Relaxed structures: Ti2Pd9Al

In Ti2Pd9Al, one Al atom in 4 was replaced by Si, Zn or Ga. All runs used one cell of 48 atoms, in which the atoms and the lattice relaxed.

Ti2Pd9Al (P4/mmm), relaxed in BEEF-vdW (VASP):
{"group": "P4/mmm", "cell": {"a": 3.945, "c": 11.816}, "sites": [["Al", "1a", 0, 0, 0], ["Pd", "1c", 0.5, 0.5, 0], ["Pd", "2e", 0, 0.5, 0.5], ["Pd", "2h", 0.5, 0.5, 0.3336], ["Pd", "4i", 0, 0.5, 0.1676], ["Ti", "2g", 0, 0, 0.3289]]}

Si substituting for Al in Ti2Pd9Al (P4/mmm), 1 in 4, relaxed in r2SCAN (our DFT code):
{"group": "I4/mmm", "cell": {"a": 7.771, "c": 23.307}, "sites": [["Al", "2b", 0, 0, 0.5], ["Al", "4c", 0, 0.5, 0], ["Pd", "8h", 0.2284, 0.2284, 0], ["Pd", "16m", 0.2411, 0.2411, 0.3335], ["Pd", "16n", 0, 0.2499, 0.0882], ["Pd", "16n", 0, 0.2504, 0.2478], ["Pd", "16n", 0, 0.251, 0.4215], ["Si", "2a", 0, 0, 0], ["Ti", "4e", 0, 0, 0.1668], ["Ti", "4e", 0, 0, 0.337], ["Ti", "8g", 0, 0.5, 0.1646]]}

Si substituting for Al in Ti2Pd9Al (P4/mmm), 1 in 4, relaxed in PBEsol (our DFT code):
{"group": "I4/mmm", "cell": {"a": 7.716, "c": 23.166}, "sites": [["Al", "2b", 0, 0, 0.5], ["Al", "4c", 0, 0.5, 0], ["Pd", "8h", 0.2373, 0.2373, 0], ["Pd", "16m", 0.2459, 0.2459, 0.3334], ["Pd", "16n", 0, 0.2492, 0.0861], ["Pd", "16n", 0, 0.2502, 0.2491], ["Pd", "16n", 0, 0.2506, 0.4189], ["Si", "2a", 0, 0, 0], ["Ti", "4e", 0, 0, 0.1665], ["Ti", "4e", 0, 0, 0.3361], ["Ti", "8g", 0, 0.5, 0.1647]]}

Si substituting for Al in Ti2Pd9Al (P4/mmm), 1 in 4, relaxed in BEEF-vdW (VASP):
{"group": "I4/mmm", "cell": {"a": 7.884, "c": 23.643}, "sites": [["Al", "2b", 0, 0, 0.5], ["Al", "4c", 0, 0.5, 0], ["Pd", "8h", 0.2276, 0.2276, 0], ["Pd", "16m", 0.2406, 0.2406, 0.3335], ["Pd", "16n", 0, 0.2498, 0.0886], ["Pd", "16n", 0, 0.2504, 0.2476], ["Pd", "16n", 0, 0.2511, 0.4216], ["Si", "2a", 0, 0, 0], ["Ti", "4e", 0, 0, 0.1669], ["Ti", "4e", 0, 0, 0.337], ["Ti", "8g", 0, 0.5, 0.1647]]}

Zn substituting for Al in Ti2Pd9Al (P4/mmm), 1 in 4, relaxed in r2SCAN (our DFT code):
{"group": "I4/mmm", "cell": {"a": 7.782, "c": 23.277}, "sites": [["Al", "2b", 0, 0, 0.5], ["Al", "4c", 0, 0.5, 0], ["Pd", "8h", 0.2463, 0.2463, 0.5], ["Pd", "16m", 0.2488, 0.2488, 0.167], ["Pd", "16n", 0, 0.2495, 0.4155], ["Pd", "16n", 0, 0.2499, 0.2503], ["Pd", "16n", 0, 0.2511, 0.0835], ["Ti", "4e", 0, 0, 0.164], ["Ti", "4e", 0, 0, 0.3352], ["Ti", "8g", 0, 0.5, 0.1637], ["Zn", "2a", 0, 0, 0]]}

Zn substituting for Al in Ti2Pd9Al (P4/mmm), 1 in 4, relaxed in PBEsol (our DFT code):
{"group": "I4/mmm", "cell": {"a": 7.729, "c": 23.129}, "sites": [["Al", "2b", 0, 0, 0.5], ["Al", "4c", 0, 0.5, 0], ["Pd", "8h", 0.2477, 0.2477, 0.5], ["Pd", "16m", 0.2495, 0.2495, 0.1669], ["Pd", "16n", 0, 0.2496, 0.4158], ["Pd", "16n", 0, 0.2499, 0.2501], ["Pd", "16n", 0, 0.2508, 0.0838], ["Ti", "4e", 0, 0, 0.1643], ["Ti", "4e", 0, 0, 0.3351], ["Ti", "8g", 0, 0.5, 0.1641], ["Zn", "2a", 0, 0, 0]]}

Zn substituting for Al in Ti2Pd9Al (P4/mmm), 1 in 4, relaxed in BEEF-vdW (VASP):
{"group": "I4/mmm", "cell": {"a": 7.896, "c": 23.642}, "sites": [["Al", "2b", 0, 0, 0.5], ["Al", "4c", 0, 0.5, 0], ["Pd", "8h", 0.245, 0.245, 0.5], ["Pd", "16m", 0.2484, 0.2484, 0.1671], ["Pd", "16n", 0, 0.2493, 0.415], ["Pd", "16n", 0, 0.2499, 0.2505], ["Pd", "16n", 0, 0.2516, 0.0836], ["Ti", "4e", 0, 0, 0.1639], ["Ti", "4e", 0, 0, 0.335], ["Ti", "8g", 0, 0.5, 0.1638], ["Zn", "2a", 0, 0, 0]]}

Ga substituting for Al in Ti2Pd9Al (P4/mmm), 1 in 4, relaxed in r2SCAN (our DFT code):
{"group": "I4/mmm", "cell": {"a": 7.781, "c": 23.289}, "sites": [["Al", "2b", 0, 0, 0.5], ["Al", "4c", 0, 0.5, 0], ["Ga", "2a", 0, 0, 0], ["Pd", "8h", 0.2467, 0.2467, 0.5], ["Pd", "16m", 0.2488, 0.2488, 0.1668], ["Pd", "16n", 0, 0.2498, 0.4156], ["Pd", "16n", 0, 0.25, 0.2503], ["Pd", "16n", 0, 0.2507, 0.0833], ["Ti", "4e", 0, 0, 0.1648], ["Ti", "4e", 0, 0, 0.3352], ["Ti", "8g", 0, 0.5, 0.1641]]}

Ga substituting for Al in Ti2Pd9Al (P4/mmm), 1 in 4, relaxed in PBEsol (our DFT code):
{"group": "I4/mmm", "cell": {"a": 7.729, "c": 23.141}, "sites": [["Al", "2b", 0, 0, 0.5], ["Al", "4c", 0, 0.5, 0], ["Ga", "2a", 0, 0, 0], ["Pd", "8h", 0.2484, 0.2484, 0.5], ["Pd", "16m", 0.2496, 0.2496, 0.1668], ["Pd", "16n", 0, 0.2499, 0.4159], ["Pd", "16n", 0, 0.25, 0.2501], ["Pd", "16n", 0, 0.2506, 0.0838], ["Ti", "4e", 0, 0, 0.1651], ["Ti", "4e", 0, 0, 0.3351], ["Ti", "8g", 0, 0.5, 0.1644]]}

Ga substituting for Al in Ti2Pd9Al (P4/mmm), 1 in 4, relaxed in BEEF-vdW (VASP):
{"group": "I4/mmm", "cell": {"a": 7.894, "c": 23.646}, "sites": [["Al", "2b", 0, 0, 0.5], ["Al", "4c", 0, 0.5, 0], ["Ga", "2a", 0, 0, 0], ["Pd", "8h", 0.2453, 0.2453, 0.5], ["Pd", "16m", 0.2482, 0.2482, 0.1669], ["Pd", "16n", 0, 0.2497, 0.4152], ["Pd", "16n", 0, 0.25, 0.2505], ["Pd", "16n", 0, 0.2511, 0.0833], ["Ti", "4e", 0, 0, 0.1648], ["Ti", "4e", 0, 0, 0.3351], ["Ti", "8g", 0, 0.5, 0.1642]]}
